Relaxed surfaces of LaNi3B (Imma)

Miller indices refer to the conventional cell with roughly a = 4.9 Å, b = 7.1 Å, c = 8.2 Å. A slab's termination, or an adsorbate's site, needn't be the most stable one. Unless it was free, the lattice is the bulk crystal's, which may come from another functional.

A (010) slab with La4Ni6 beyond the crystal's formula (B4La8Ni18), relaxed in r2SCAN:
30
Lattice="4.9109 0 0 0 8.2207 0 0 0 26.2896" pbc="T T F"
La 0 4.381 8.087
La 2.455 7.951 8.087
Ni 1.228 2.055 9.183
Ni 3.683 2.055 9.183
Ni 0 0.051 9.672
Ni 2.455 4.059 9.672
Ni 1.228 6.166 10.033
Ni 3.683 6.166 10.033
B 2.455 5.199 11.314
B 0 7.132 11.314
La 2.455 0.669 11.441
La 0 3.441 11.441
Ni 1.228 6.166 12.542
Ni 3.683 6.166 12.542
Ni 0 0 13.145
Ni 2.455 4.11 13.145
Ni 1.228 2.055 13.747
Ni 3.683 2.055 13.747
La 0 4.78 14.849
La 2.455 7.551 14.849
B 0 1.089 14.976
B 2.455 3.021 14.976
Ni 1.228 2.055 16.257
Ni 3.683 2.055 16.257
Ni 2.455 4.161 16.617
Ni 0 8.17 16.617
Ni 1.228 6.166 17.107
Ni 3.683 6.166 17.107
La 2.455 0.27 18.202
La 0 3.84 18.202

A (010) slab with La8Ni14 beyond the crystal's formula (B8La16Ni38), relaxed in r2SCAN:
62
Lattice="8.2207 0 0 0 9.8218 0 0 0 30.9041" pbc="T T F"
Ni 2.662 2.454 10.246
La 0.149 2.453 10.255
La 3.863 4.91 10.308
La 3.862 9.82 10.308
La 0.249 7.364 10.402
Ni 6.17 1.217 11.503
Ni 6.171 3.689 11.502
Ni 6.161 6.146 11.465
Ni 6.162 8.582 11.465
Ni 8.147 4.931 12.012
Ni 4.151 7.365 11.976
Ni 8.147 9.799 12.012
Ni 4.2 2.454 12.06
Ni 2.052 1.234 12.344
Ni 2.052 3.675 12.344
Ni 2.044 6.14 12.338
Ni 2.044 8.591 12.338
B 1.105 0.008 13.626
B 1.105 4.902 13.626
B 3.006 7.366 13.616
B 3.018 2.455 13.655
La 7.565 2.455 13.728
La 4.756 4.925 13.738
La 4.756 9.807 13.738
La 7.563 7.366 13.759
Ni 2.057 1.225 14.866
Ni 2.057 3.685 14.866
Ni 2.051 6.141 14.861
Ni 2.051 8.591 14.861
Ni 4.131 2.456 15.438
Ni 0 0 15.452
Ni 0 4.911 15.452
Ni 4.09 7.366 15.466
Ni 6.17 1.231 16.043
Ni 6.17 3.681 16.044
Ni 6.163 6.137 16.038
Ni 6.164 8.597 16.038
La 0.658 2.456 17.145
La 3.464 0.015 17.166
La 3.465 4.897 17.166
La 0.656 7.367 17.176
B 5.203 7.367 17.249
B 5.215 2.456 17.288
B 7.116 4.92 17.278
B 7.116 9.814 17.278
Ni 6.177 1.231 18.566
Ni 6.176 3.681 18.566
Ni 6.169 6.146 18.56
Ni 6.169 8.588 18.56
Ni 4.021 7.368 18.844
Ni 0.073 0.023 18.892
Ni 4.07 2.457 18.928
Ni 0.074 4.891 18.892
Ni 2.058 1.24 19.439
Ni 2.06 3.676 19.439
Ni 2.049 6.133 19.402
Ni 2.05 8.605 19.401
La 7.972 2.458 20.503
La 4.358 0.002 20.596
La 4.358 4.912 20.596
La 8.072 7.369 20.649
Ni 5.558 7.368 20.658

A (010) slab with La6Ni8 beyond the crystal's formula (B10La16Ni38), relaxed in r2SCAN:
64
Lattice="8.2207 0 0 0 9.8218 0 0 0 29.8395" pbc="T T F"
La 3.87 0 9.711
La 0.3 2.611 9.699
La 0.3 7.211 9.699
Ni 1.038 0 9.77
B 7.298 0 9.88
La 3.902 4.911 9.852
Ni 6.124 1.293 10.768
Ni 6.124 8.529 10.768
Ni 6.13 3.692 10.927
Ni 6.13 6.13 10.927
Ni 4.14 2.431 11.454
Ni 8.136 4.911 11.466
Ni 4.14 7.391 11.454
Ni 7.979 0 11.759
Ni 1.988 1.211 11.795
Ni 2.042 3.689 11.803
Ni 2.042 6.133 11.803
Ni 1.988 8.611 11.795
B 2.985 2.439 13.075
B 1.105 4.911 13.092
B 2.985 7.382 13.075
B 1.094 0 13.189
La 4.753 0 13.195
La 7.563 2.482 13.203
La 4.74 4.911 13.231
La 7.563 7.34 13.203
Ni 2.084 1.232 14.341
Ni 2.052 3.68 14.326
Ni 2.052 6.141 14.326
Ni 2.084 8.59 14.341
Ni 0 0 14.92
Ni 4.11 2.477 14.92
Ni 0 4.911 14.92
Ni 4.11 7.345 14.92
Ni 6.136 1.232 15.498
Ni 6.169 3.68 15.514
Ni 6.169 6.141 15.514
Ni 6.136 8.59 15.498
La 3.468 0 16.645
La 0.658 2.482 16.637
La 3.48 4.911 16.609
La 0.658 7.34 16.637
B 7.127 0 16.651
B 7.115 4.911 16.748
B 5.235 2.439 16.764
B 5.235 7.382 16.764
Ni 6.232 1.211 18.045
Ni 6.179 3.689 18.037
Ni 6.179 6.133 18.037
Ni 6.232 8.611 18.045
Ni 0.242 0 18.08
Ni 4.081 2.431 18.386
Ni 0.085 4.911 18.373
Ni 4.081 7.391 18.386
Ni 2.091 3.692 18.913
Ni 2.091 6.13 18.913
Ni 2.096 1.293 19.072
Ni 2.096 8.529 19.072
B 0.923 0 19.959
La 4.318 4.911 19.988
La 4.351 0 20.128
Ni 7.183 0 20.07
La 7.921 2.611 20.141
La 7.921 7.211 20.141
